Relaxed crystal structures

Ba3FeMo2O12 (C2/c), relaxed in r2SCAN+U:
{"group": "I2/a", "cell": {"a": 5.504, "b": 12.93, "c": 16.575, "beta": 89.89}, "sites": [["Ba", "4e", 0.25, 0.6226, 0], ["Ba", "8f", 0.2505, 0.6263, 0.3405], ["Fe", "4e", 0.25, 0.1287, 0], ["Mo", "8f", 0.2469, 0.1225, 0.33], ["O", "8f", 0.0178, 0.1998, 0.0289], ["O", "8f", 0.3336, 0.0576, 0.077], ["O", "8f", 0.0026, 0.1955, 0.3692], ["O", "8f", 0.4824, 0.203, 0.293], ["O", "8f", 0.3693, 0.0473, 0.4098], ["O", "8f", 0.1341, 0.0456, 0.2498]]}

Ba3FeMo2O12 (C2/c), relaxed in r2SCAN:
{"group": "I2/a", "cell": {"a": 5.502, "b": 12.941, "c": 16.565, "beta": 89.91}, "sites": [["Ba", "4e", 0.25, 0.6228, 0], ["Ba", "8f", 0.2506, 0.6262, 0.3404], ["Fe", "4e", 0.25, 0.1285, 0], ["Mo", "8f", 0.2469, 0.1225, 0.3302], ["O", "8f", 0.0181, 0.1995, 0.0289], ["O", "8f", 0.3336, 0.0575, 0.0769], ["O", "8f", 0.0024, 0.1956, 0.369], ["O", "8f", 0.4828, 0.2029, 0.2934], ["O", "8f", 0.3684, 0.0474, 0.4101], ["O", "8f", 0.1349, 0.0458, 0.2498]]}

Ba5FeMo4O20 (I41/a), relaxed in r2SCAN+U:
{"group": "I4_1/a", "origin": 1, "cell": {"a": 12.448, "c": 12.837}, "sites": [["Ba", "4b", 0, 0, 0.5], ["Ba", "16f", 0.2019, 0.5975, 0.4981], ["Fe", "4a", 0, 0, 0], ["Mo", "16f", 0.2011, 0.6019, -0.0017], ["O", "16f", 0.0876, 0.9354, 0.0728], ["O", "16f", 0.2935, 0.5321, 0.0786], ["O", "16f", 0.1075, 0.6769, 0.0722], ["O", "16f", 0.2741, 0.6942, 0.9206], ["O", "16f", 0.1301, 0.5058, 0.9232]]}

Ba10CoMo9O40 (I-4), relaxed in r2SCAN+U:
{"group": "I-4", "cell": {"a": 12.508, "c": 12.782}, "sites": [["Ba", "2b", 0, 0, 0.5], ["Ba", "2d", 0, 0.5, 0.75], ["Ba", "8g", 0.2029, 0.5983, 0.4976], ["Ba", "8g", 0.8023, 0.9005, 0.7501], ["Co", "2a", 0, 0, 0], ["Mo", "2c", 0, 0.5, 0.25], ["Mo", "8g", 0.1999, 0.6001, 1.0004], ["Mo", "8g", 0.7991, 0.898, 0.252], ["O", "8g", 0.0881, 0.9348, 0.0721], ["O", "8g", 0.9036, 0.567, 0.1723], ["O", "8g", 0.2954, 0.5316, 0.0777], ["O", "8g", 0.7075, 0.9682, 0.1714], ["O", "8g", 0.1058, 0.6706, 0.0781], ["O", "8g", 0.8938, 0.825, 0.1784], ["O", "8g", 0.269, 0.6944, 0.9221], ["O", "8g", 0.7265, 0.8053, 0.3291], ["O", "8g", 0.1302, 0.505, 0.9236], ["O", "8g", 0.8685, 0.9937, 0.3285]]}

Ba4AgMo5O20 (I41/a), relaxed in r2SCAN+U:
{"group": "I4_1/a", "origin": 1, "cell": {"a": 12.211, "c": 12.838}, "sites": [["Ag", "4b", 0, 0, 0.5], ["Ba", "16f", 0.2004, 0.5898, 0.5032], ["Mo", "4a", 0, 0, 0], ["Mo", "16f", 0.2164, 0.5946, 0.9915], ["O", "16f", 0.0899, 0.9183, 0.0754], ["O", "16f", 0.3252, 0.5257, 0.0604], ["O", "16f", 0.1191, 0.6508, 0.078], ["O", "16f", 0.2686, 0.7038, 0.916], ["O", "16f", 0.1425, 0.4974, 0.9182]]}

Ba4AgMo5O20 (P-1), relaxed in r2SCAN+U:
{"group": "P-1", "cell": {"a": 12.376, "b": 10.786, "c": 12.316, "alpha": 53.55, "beta": 87.91, "gamma": 55.58}, "sites": [["Ag", "2i", 0.32, 0.8293, 0.5761], ["Ba", "2i", 0.9811, 0.744, 0.8355], ["Ba", "2i", 0.7762, 0.7573, 0.4257], ["Ba", "2i", 0.1825, 0.7388, 0.221], ["Ba", "2i", 0.5707, 0.7448, 0.0365], ["Mo", "2i", 0.8705, 0.7478, 0.132], ["Mo", "2i", 0.4704, 0.7472, 0.3406], ["Mo", "2i", 0.2808, 0.7395, 0.9145], ["Mo", "2i", 0.6667, 0.7781, 0.7114], ["Mo", "2i", 0.0961, 0.7433, 0.5329], ["O", "2i", 0.7209, 0.9075, 0.1457], ["O", "2i", 0.872, 0.9026, 0.9591], ["O", "2i", 0.8522, 0.5953, 0.1335], ["O", "2i", 0.0358, 0.6007, 0.2779], ["O", "2i", 0.3247, 0.8944, 0.3703], ["O", "2i", 0.2742, 0.8843, 0.7298], ["O", "2i", 0.6615, 0.6155, 0.7183], ["O", "2i", 0.2643, 0.6303, 0.656], ["O", "2i", 0.4496, 0.9148, 0.1564], ["O", "2i", 0.1347, 0.9043, 0.9271], ["O", "2i", 0.8385, 0.6229, 0.8524], ["O", "2i", 0.0899, 0.5662, 0.5626], ["O", "2i", 0.6466, 0.5988, 0.4695], ["O", "2i", 0.2622, 0.5704, 0.9479], ["O", "2i", 0.5244, 0.9174, 0.7416], ["O", "2i", 0.0671, 0.9062, 0.3446], ["O", "2i", 0.4521, 0.5943, 0.3463], ["O", "2i", 0.4425, 0.6031, 0.0552], ["O", "2i", 0.6537, 0.9475, 0.5263], ["O", "2i", 0.9523, 0.8838, 0.5605]]}

Ba5VMo4O20 (P-1), relaxed in r2SCAN+U:
{"group": "P-1", "cell": {"a": 10.864, "b": 10.926, "c": 10.94, "alpha": 110.14, "beta": 109.91, "gamma": 108.17}, "sites": [["Ba", "2i", 0.0229, 0.1715, 0.4507], ["Ba", "2i", 0.1737, 0.2215, 0.1527], ["Ba", "2i", 0.2267, 0.5811, 0.0544], ["Ba", "2i", 0.3741, 0.6247, 0.7483], ["Ba", "2i", 0.4267, 0.9744, 0.6495], ["V", "2i", 0.1311, 0.8882, 0.2645], ["Mo", "2i", 0.0735, 0.5217, 0.3468], ["Mo", "2i", 0.2753, 0.9267, 0.9485], ["Mo", "2i", 0.3267, 0.2792, 0.8531], ["Mo", "2i", 0.4773, 0.3264, 0.5529], ["O", "2i", 0.0405, 0.2663, 0.9055], ["O", "2i", 0.053, 0.5211, 0.1784], ["O", "2i", 0.066, 0.3514, 0.3275], ["O", "2i", 0.0723, 0.4574, 0.6269], ["O", "2i", 0.1267, 0.9451, 0.9698], ["O", "2i", 0.1339, 0.0482, 0.2809], ["O", "2i", 0.1514, 0.8806, 0.4209], ["O", "2i", 0.1522, 0.1352, 0.6925], ["O", "2i", 0.246, 0.6694, 0.5085], ["O", "2i", 0.2594, 0.8586, 0.2211], ["O", "2i", 0.2601, 0.9339, 0.7849], ["O", "2i", 0.2667, 0.7547, 0.925], ["O", "2i", 0.3298, 0.3423, 0.5797], ["O", "2i", 0.3371, 0.4525, 0.8802], ["O", "2i", 0.3397, 0.2703, 0.0156], ["O", "2i", 0.3512, 0.5252, 0.2845], ["O", "2i", 0.4464, 0.0735, 0.113], ["O", "2i", 0.4578, 0.3329, 0.3879], ["O", "2i", 0.4714, 0.2564, 0.8254], ["O", "2i", 0.4744, 0.157, 0.5311]]}

Ba6VMo5O24 (P-1), relaxed in r2SCAN+U:
{"group": "P-1", "cell": {"a": 16.772, "b": 12.528, "c": 10.936, "alpha": 83.55, "beta": 39.64, "gamma": 63.65}, "sites": [["Ba", "2i", 0.8997, 0.4348, 0.2462], ["Ba", "2i", 0.2315, 0.4376, 0.2444], ["Ba", "2i", 0.5607, 0.435, 0.2524], ["Ba", "2i", 0.7248, 0.9393, 0.2539], ["Ba", "2i", 0.0654, 0.9361, 0.2481], ["Ba", "2i", 0.3965, 0.9384, 0.2497], ["V", "2i", 0.4845, 0.1747, 0.2439], ["Mo", "2i", 0.8123, 0.1874, 0.2494], ["Mo", "2i", 0.1443, 0.1884, 0.2524], ["Mo", "2i", 0.6468, 0.6845, 0.2499], ["Mo", "2i", 0.98, 0.6872, 0.2477], ["Mo", "2i", 0.3125, 0.6865, 0.252], ["O", "2i", 0.4748, 0.1007, 0.3898], ["O", "2i", 0.3168, 0.3365, 0.3978], ["O", "2i", 0.6164, 0.2096, 0.1022], ["O", "2i", 0.5104, 0.0879, 0.0973], ["O", "2i", 0.8043, 0.109, 0.401], ["O", "2i", 0.6424, 0.3429, 0.4069], ["O", "2i", 0.9607, 0.2095, 0.0913], ["O", "2i", 0.843, 0.0898, 0.0961], ["O", "2i", 0.1342, 0.1103, 0.4059], ["O", "2i", 0.9752, 0.3443, 0.4093], ["O", "2i", 0.2932, 0.21, 0.0946], ["O", "2i", 0.1729, 0.0919, 0.1015], ["O", "2i", 0.6399, 0.6045, 0.3996], ["O", "2i", 0.4753, 0.8379, 0.4087], ["O", "2i", 0.7924, 0.71, 0.0966], ["O", "2i", 0.6815, 0.5846, 0.093], ["O", "2i", 0.9616, 0.6106, 0.4084], ["O", "2i", 0.8116, 0.8418, 0.401], ["O", "2i", 0.1286, 0.7079, 0.0966], ["O", "2i", 0.0124, 0.5881, 0.0935], ["O", "2i", 0.2999, 0.6049, 0.4052], ["O", "2i", 0.1435, 0.8418, 0.4064], ["O", "2i", 0.4604, 0.7069, 0.1043], ["O", "2i", 0.3474, 0.5902, 0.0918]]}

Ba6VMo5O24 (P-1), no spin, relaxed in r2SCAN+U:
{"group": "P-1", "cell": {"a": 16.932, "b": 12.557, "c": 10.977, "alpha": 82.71, "beta": 39.42, "gamma": 62.52}, "sites": [["Ba", "2i", 0.8928, 0.4435, 0.2548], ["Ba", "2i", 0.2306, 0.4373, 0.2504], ["Ba", "2i", 0.5624, 0.4412, 0.2547], ["Ba", "2i", 0.7331, 0.9312, 0.2448], ["Ba", "2i", 0.0573, 0.9425, 0.2561], ["Ba", "2i", 0.3973, 0.934, 0.2491], ["V", "2i", 0.8281, 0.1867, 0.2576], ["Mo", "2i", 0.4863, 0.1828, 0.245], ["Mo", "2i", 0.148, 0.1861, 0.2497], ["Mo", "2i", 0.6422, 0.6895, 0.2536], ["Mo", "2i", 0.9798, 0.6903, 0.2502], ["Mo", "2i", 0.3123, 0.6858, 0.2468], ["O", "2i", 0.7949, 0.1213, 0.4257], ["O", "2i", 0.6685, 0.3207, 0.3719], ["O", "2i", 0.9602, 0.2131, 0.1331], ["O", "2i", 0.931, 0.0485, 0.0406], ["O", "2i", 0.4689, 0.1069, 0.4059], ["O", "2i", 0.3141, 0.3385, 0.4011], ["O", "2i", 0.6318, 0.2055, 0.1012], ["O", "2i", 0.5205, 0.0846, 0.0889], ["O", "2i", 0.1353, 0.1099, 0.4072], ["O", "2i", 0.9758, 0.3418, 0.4046], ["O", "2i", 0.2924, 0.2111, 0.0989], ["O", "2i", 0.1882, 0.0838, 0.0891], ["O", "2i", 0.6299, 0.6086, 0.4073], ["O", "2i", 0.4734, 0.8486, 0.41], ["O", "2i", 0.793, 0.7061, 0.0983], ["O", "2i", 0.6722, 0.5947, 0.1], ["O", "2i", 0.968, 0.6099, 0.4042], ["O", "2i", 0.8089, 0.8473, 0.4038], ["O", "2i", 0.1263, 0.7126, 0.0978], ["O", "2i", 0.0152, 0.5934, 0.0914], ["O", "2i", 0.3076, 0.6023, 0.393], ["O", "2i", 0.138, 0.8415, 0.4063], ["O", "2i", 0.4581, 0.7101, 0.0896], ["O", "2i", 0.3463, 0.5883, 0.0903]]}

TlBa4Mo5O20 (I41/a), relaxed in r2SCAN+U:
{"group": "I4_1/a", "origin": 1, "cell": {"a": 12.464, "c": 12.571}, "sites": [["Tl", "4b", 0, 0, 0.5], ["Ba", "16f", 0.1996, 0.5978, 0.5018], ["Mo", "4a", 0, 0, 0], ["Mo", "16f", 0.2023, 0.598, 0.9942], ["O", "16f", 0.0958, 0.9308, 0.0783], ["O", "16f", 0.3014, 0.5292, 0.0702], ["O", "16f", 0.1064, 0.6618, 0.0765], ["O", "16f", 0.2646, 0.699, 0.9173], ["O", "16f", 0.1324, 0.5026, 0.915]]}

TlBa4Mo5O20 (I-4), no spin, relaxed in r2SCAN+U:
{"group": "I-4", "cell": {"a": 12.475, "c": 12.562}, "sites": [["Tl", "2b", 0, 0, 0.5], ["Tl", "2d", 0, 0.5, 0.75], ["Ba", "8g", 0.2016, 0.589, 0.5007], ["Ba", "8g", 0.7988, 0.8901, 0.7453], ["Mo", "2a", 0, 0, 0], ["Mo", "2c", 0, 0.5, 0.25], ["Mo", "8g", 0.2095, 0.6019, 1.0052], ["Mo", "8g", 0.8133, 0.9067, 0.274], ["O", "8g", 0.0895, 0.9208, 0.0759], ["O", "8g", 0.9036, 0.5678, 0.171], ["O", "8g", 0.3148, 0.5361, 0.0783], ["O", "8g", 0.7282, 0.9815, 0.192], ["O", "8g", 0.1096, 0.6601, 0.0869], ["O", "8g", 0.9036, 0.8386, 0.19], ["O", "8g", 0.2614, 0.7062, 0.9246], ["O", "8g", 0.7369, 0.8083, 0.3413], ["O", "8g", 0.1424, 0.5062, 0.9275], ["O", "8g", 0.8806, 1.0059, 0.3578]]}

Ba4AgMo5O20 (P-1), relaxed in r2SCANh:
{"group": "P-1", "cell": {"a": 12.347, "b": 10.778, "c": 12.279, "alpha": 53.54, "beta": 87.8, "gamma": 55.6}, "sites": [["Ag", "2i", 0.3187, 0.8316, 0.5749], ["Ba", "2i", 0.9813, 0.7436, 0.8362], ["Ba", "2i", 0.7756, 0.7575, 0.4255], ["Ba", "2i", 0.1824, 0.7386, 0.2211], ["Ba", "2i", 0.571, 0.7439, 0.0373], ["Mo", "2i", 0.8702, 0.7482, 0.1321], ["Mo", "2i", 0.4691, 0.7494, 0.3398], ["Mo", "2i", 0.2804, 0.7404, 0.9136], ["Mo", "2i", 0.6672, 0.7778, 0.7113], ["Mo", "2i", 0.0967, 0.7435, 0.5328], ["O", "2i", 0.7202, 0.907, 0.1455], ["O", "2i", 0.873, 0.9021, 0.9604], ["O", "2i", 0.8527, 0.5964, 0.1325], ["O", "2i", 0.0339, 0.6017, 0.2787], ["O", "2i", 0.324, 0.8943, 0.3707], ["O", "2i", 0.2746, 0.8839, 0.7295], ["O", "2i", 0.6625, 0.6162, 0.7173], ["O", "2i", 0.2638, 0.6326, 0.6549], ["O", "2i", 0.4492, 0.9165, 0.1564], ["O", "2i", 0.1346, 0.9044, 0.9263], ["O", "2i", 0.8377, 0.6237, 0.8523], ["O", "2i", 0.0922, 0.5659, 0.5628], ["O", "2i", 0.6443, 0.601, 0.469], ["O", "2i", 0.2621, 0.5716, 0.9471], ["O", "2i", 0.5249, 0.9159, 0.7415], ["O", "2i", 0.0674, 0.9063, 0.3448], ["O", "2i", 0.4511, 0.5977, 0.3444], ["O", "2i", 0.4408, 0.6053, 0.0539], ["O", "2i", 0.655, 0.9468, 0.5271], ["O", "2i", 0.9533, 0.8819, 0.5613]]}

Ba4AgMo5O20 (P-1), relaxed in r2SCAN+U:
{"group": "P-1", "cell": {"a": 12.444, "b": 10.516, "c": 12.582, "alpha": 54.58, "beta": 89.9, "gamma": 55.53}, "sites": [["Ag", "2i", 0.9233, 0.7814, 0.7841], ["Ba", "2i", 0.5923, 0.7316, 0.0417], ["Ba", "2i", 0.383, 0.7468, 0.6299], ["Ba", "2i", 0.7764, 0.7501, 0.4139], ["Ba", "2i", 0.1632, 0.7723, 0.2218], ["Mo", "2i", 0.4693, 0.7592, 0.3273], ["Mo", "2i", 0.0652, 0.8044, 0.4914], ["Mo", "2i", 0.8942, 0.6997, 0.1338], ["Mo", "2i", 0.2799, 0.7391, 0.9399], ["Mo", "2i", 0.6825, 0.7419, 0.7284], ["O", "2i", 0.316, 0.9245, 0.3389], ["O", "2i", 0.4676, 0.9058, 0.1571], ["O", "2i", 0.4546, 0.5941, 0.3403], ["O", "2i", 0.6369, 0.6066, 0.4738], ["O", "2i", 0.9179, 0.9436, 0.517], ["O", "2i", 0.8728, 0.8725, 0.9575], ["O", "2i", 0.2726, 0.5608, 0.9683], ["O", "2i", 0.8581, 0.606, 0.8593], ["O", "2i", 0.0524, 0.9804, 0.3158], ["O", "2i", 0.7375, 0.8534, 0.1452], ["O", "2i", 0.4517, 0.5997, 0.0744], ["O", "2i", 0.6709, 0.569, 0.7506], ["O", "2i", 0.2418, 0.6171, 0.6444], ["O", "2i", 0.8883, 0.5167, 0.1581], ["O", "2i", 0.1327, 0.911, 0.9499], ["O", "2i", 0.6613, 0.9011, 0.5483], ["O", "2i", 0.0493, 0.6523, 0.484], ["O", "2i", 0.0531, 0.5697, 0.2785], ["O", "2i", 0.2676, 0.8951, 0.763], ["O", "2i", 0.5338, 0.9059, 0.7408]]}
